Relaxed crystal structures

La4H7 (P-43m), relaxed in r2SCAN:
{"group": "P-43m", "cell": {"a": 5.661}, "sites": [["La", "4e", 0.2513, 0.2513, 0.2513], ["H", "1b", 0.5, 0.5, 0.5], ["H", "3c", 0, 0.5, 0.5], ["H", "3d", 0.5, 0, 0]]}

La4RhH8 (Pm-3m), relaxed in r2SCAN:
{"group": "Pm-3m", "cell": {"a": 5.808}, "sites": [["La", "1a", 0, 0, 0], ["La", "3c", 0, 0.5, 0.5], ["Rh", "1b", 0.5, 0.5, 0.5], ["H", "8g", 0.2381, 0.2381, 0.2381]]}

LaH2 (Pnma), relaxed in r2SCAN:
{"group": "Pnma", "cell": {"a": 6.275, "b": 3.676, "c": 7.232}, "sites": [["La", "4c", 0.2546, 0.25, 0.1222], ["H", "4c", 0.3713, 0.25, 0.4382], ["H", "4c", 0.9599, 0.25, 0.6825]]}
